Relaxed structures from a DFT study of interstitial C inside the layer in free-standing monolayer InSe

They can include metastable forms and reference structures, such as a clean host or a free molecule. Learned potentials proposed many of the starting structures, and made any amorphous part.

A slab (CIn72Se72, charge -1, net moment 1 μB), relaxed in rev-vdW-DF2:
145
Lattice="24.2958 0 0 -12.1479 21.0408 0 0 0 21" pbc="T T F"
Se 0.036 2.457 7.481
Se 10.038 19.781 7.482
Se 16.191 2.332 7.632
Se 20.269 2.325 7.629
Se 18.223 5.853 7.633
Se -2.029 5.962 7.594
Se 5.97 19.817 7.592
Se 8.072 2.338 7.733
Se 12.132 2.335 7.685
Se 2.03 5.826 7.75
Se 6.076 5.838 7.709
Se 10.121 5.841 7.7
Se 14.17 5.846 7.67
Se -4.071 9.402 7.663
Se 0.001 9.391 7.66
Se 4.046 9.355 7.691
Se 8.1 9.35 7.704
Se 12.15 9.355 7.7
Se 16.192 9.366 7.687
Se -6.115 12.907 7.72
Se -2.054 12.888 7.695
Se 2.01 12.866 7.692
Se 6.069 12.859 7.691
Se 10.13 12.859 7.709
Se 14.159 12.881 7.734
Se 4.016 16.344 7.659
Se -4.108 16.398 7.737
Se -0.041 16.374 7.694
Se 8.118 16.369 7.749
Se -2.088 19.882 7.719
Se 1.97 19.865 7.662
Se 4.016 2.345 7.805
Se -8.177 16.439 7.794
Se 12.125 16.39 7.806
Se -6.178 19.901 7.794
Se -10.343 19.998 8.014
In -1.981 3.602 8.849
In 8.037 20.956 8.848
In 23.868 0.247 8.916
In 14.188 3.496 8.947
In 18.247 3.492 8.905
In -4.062 7.045 8.943
In 16.214 7.004 8.948
In 4.016 21.035 8.941
In 8.045 0.006 9.03
In 6.061 3.521 9.036
In 10.121 3.502 8.991
In 4.053 7.021 8.994
In 8.099 7.011 8.993
In 12.158 7.008 8.976
In -0.011 7.055 8.969
In -6.084 10.546 8.979
In -2.033 10.533 8.963
In 2.016 10.527 8.979
In 6.067 10.524 8.983
In 10.126 10.521 8.993
In 14.175 10.524 8.992
In -4.073 14.048 9.003
In -0.016 14.036 8.981
In 4.039 14.031 8.978
In 8.094 14.02 8.993
In 12.129 14.031 9.036
In 16.165 14.07 9.031
In -2.054 17.543 9.002
In 2.009 17.534 8.961
In 6.032 17.523 8.968
In -0.028 21.037 8.977
In 3.962 0.037 9.131
In 1.929 3.48 9.051
In -6.119 17.559 9.063
In 10.098 17.63 9.052
In 14.096 17.59 9.132
C 23 0.748 10.845
In 20.778 0.022 11.607
In 22.517 3.035 11.608
In 18.31 3.456 11.707
In -3.975 6.938 11.746
In 4.152 21.013 11.744
In 8.106 0 11.838
In 6.094 3.521 11.839
In 10.151 3.499 11.797
In 14.225 3.484 11.754
In -0.037 6.983 11.772
In 4.067 7.025 11.793
In 8.112 7.01 11.799
In 12.176 6.997 11.781
In 16.244 6.979 11.755
In -6.049 10.493 11.784
In -2.019 10.505 11.772
In 2.016 10.511 11.786
In 6.071 10.522 11.789
In 10.133 10.51 11.799
In 14.193 10.5 11.798
In -8.095 14.021 11.839
In -4.049 14.024 11.809
In -0.001 14.028 11.786
In 4.053 14.039 11.785
In 8.097 14.005 11.792
In 12.145 14.002 11.839
In -2.022 17.535 11.808
In 2.04 17.537 11.77
In 6.082 17.581 11.77
In 0.036 21.033 11.782
In 4.057 0.02 11.927
In 1.98 3.472 11.896
In -6.079 17.537 11.869
In 14.159 17.517 11.928
In 10.131 17.591 11.896
In 24.208 0.05 12.511
Se -1.996 5.662 12.904
Se 6.246 19.936 12.902
Se 16.259 2.325 13.013
Se 20.329 2.289 12.96
Se 14.207 5.824 13.047
Se 18.264 5.797 13.015
Se -4.028 9.301 13.041
Se 2.079 19.878 13.039
Se 8.131 2.347 13.112
Se 12.191 2.335 13.062
Se 10.147 5.842 13.078
Se 2.039 5.882 13.055
Se 6.092 5.868 13.108
Se -0.005 9.338 13.064
Se 8.101 9.35 13.079
Se 12.162 9.331 13.079
Se 16.221 9.314 13.063
Se 4.051 9.363 13.082
Se -6.062 12.83 13.093
Se -2.02 12.845 13.073
Se 10.112 12.831 13.108
Se 14.181 12.825 13.112
Se 2.025 12.858 13.066
Se 6.064 12.851 13.082
Se 8.073 16.334 13.054
Se -4.033 16.356 13.115
Se 0.014 16.368 13.072
Se 4.058 16.376 13.063
Se -1.993 19.875 13.092
Se 4.082 2.381 13.159
Se -8.082 16.339 13.171
Se 12.126 16.315 13.159
Se -6.042 19.87 13.171
Se -10.046 19.827 13.288
Se 0.091 2.556 13.518
Se 9.98 19.684 13.519

A slab (CIn72Se72, charge -2), relaxed in rev-vdW-DF2:
145
Lattice="24.2958 0 0 -12.1479 21.0408 0 0 0 21" pbc="T T F"
Se 0.001 2.451 7.431
Se -2.03 6.006 7.418
Se 5.931 19.794 7.418
Se 10.026 19.813 7.432
Se 16.181 2.325 7.523
Se 20.267 2.325 7.454
Se 18.225 5.864 7.523
Se 12.119 2.335 7.594
Se 6.067 5.833 7.636
Se 10.114 5.841 7.618
Se 14.166 5.848 7.571
Se -4.078 9.418 7.57
Se 0.003 9.395 7.574
Se 4.044 9.35 7.61
Se 8.099 9.351 7.626
Se 12.146 9.361 7.618
Se 16.185 9.377 7.594
Se -6.127 12.921 7.641
Se -2.061 12.897 7.607
Se 2.007 12.868 7.606
Se 6.072 12.863 7.61
Se 10.13 12.869 7.636
Se 4.013 16.34 7.574
Se -0.053 16.376 7.608
Se -2.106 19.885 7.641
Se 1.952 19.863 7.57
Se 8.054 2.338 7.664
Se 2.018 5.802 7.701
Se 14.149 12.896 7.664
Se -4.122 16.407 7.665
Se 8.131 16.391 7.7
Se -8.194 16.454 7.741
Se -6.2 19.909 7.741
Se 3.983 2.345 7.775
Se 12.108 16.417 7.775
Se -10.368 20.013 7.974
In 14.194 3.49 8.843
In 18.279 3.473 8.763
In -2.043 3.668 8.777
In -4.038 7.037 8.828
In 16.222 7.003 8.843
In 4.034 21.018 8.828
In 7.949 20.975 8.776
In 23.832 0.268 8.93
In 10.113 3.499 8.908
In -0.047 7.042 8.876
In 4.036 7.013 8.919
In 8.089 7.008 8.913
In 12.16 7.006 8.885
In -2.035 10.536 8.869
In 2.012 10.527 8.894
In 6.061 10.527 8.899
In 10.123 10.53 8.913
In 14.174 10.532 8.908
In -6.089 10.552 8.888
In -0.02 14.038 8.893
In 4.037 14.034 8.894
In 8.092 14.038 8.919
In -4.079 14.052 8.922
In -2.061 17.546 8.922
In 2.006 17.534 8.869
In 6.026 17.559 8.876
In -0.035 21.037 8.888
In 8.03 0.007 8.963
In 1.862 3.453 9.026
In 6.039 3.518 8.974
In 12.121 14.051 8.974
In 16.156 14.082 8.963
In -6.131 17.567 9.003
In 10.088 17.699 9.026
In 3.931 0.035 9.094
In 14.083 17.618 9.094
C 23.043 0.725 10.87
In 20.936 0.002 11.481
In -1.681 2.909 11.482
In 18.376 3.418 11.569
In 14.251 3.472 11.648
In -3.932 6.904 11.638
In 16.266 6.963 11.648
In 4.203 20.993 11.638
In 10.16 3.494 11.713
In -0.061 6.966 11.686
In 4.06 7.02 11.716
In 8.111 7.006 11.718
In 12.187 6.99 11.69
In -6.043 10.484 11.691
In -2.018 10.5 11.678
In 2.014 10.509 11.699
In 6.068 10.523 11.706
In 10.135 10.513 11.718
In 14.201 10.494 11.713
In -4.048 14.022 11.728
In -0.001 14.027 11.7
In 4.053 14.042 11.699
In 8.098 14.014 11.716
In -2.02 17.535 11.728
In 2.045 17.538 11.678
In 6.085 17.611 11.687
In 0.046 21.032 11.691
In 8.106 -0.001 11.77
In 6.09 3.517 11.775
In -8.094 14.02 11.77
In 12.147 14.007 11.775
In -6.08 17.537 11.809
In 4.043 0.014 11.892
In 1.935 3.444 11.882
In 14.157 17.532 11.892
In 10.132 17.641 11.882
In 24.194 0.059 12.569
Se 20.364 2.27 12.842
Se -1.985 5.656 12.844
Se 6.258 19.932 12.844
Se 16.291 2.32 12.882
Se 14.223 5.815 12.942
Se 18.284 5.772 12.882
Se -4.025 9.284 12.932
Se 2.095 19.883 12.932
Se 8.144 2.349 13.038
Se 12.209 2.337 12.966
Se 10.155 5.842 12.989
Se 2.032 5.895 12.975
Se 6.094 5.872 13.035
Se -0.005 9.339 12.969
Se 8.101 9.349 12.994
Se 12.166 9.325 12.989
Se 16.228 9.298 12.966
Se 4.05 9.366 12.999
Se -6.057 12.819 13.01
Se -2.018 12.841 12.985
Se 6.061 12.849 12.999
Se 10.109 12.827 13.034
Se 14.185 12.813 13.038
Se 2.024 12.858 12.978
Se 8.058 16.333 12.976
Se -4.026 16.351 13.039
Se 0.018 16.367 12.985
Se 4.057 16.375 12.969
Se -1.982 19.876 13.01
Se 4.092 2.384 13.107
Se -8.073 16.328 13.113
Se 12.129 16.303 13.107
Se -6.03 19.868 13.113
Se -10.025 19.814 13.285
Se 0.122 2.573 13.582
Se 9.979 19.648 13.58
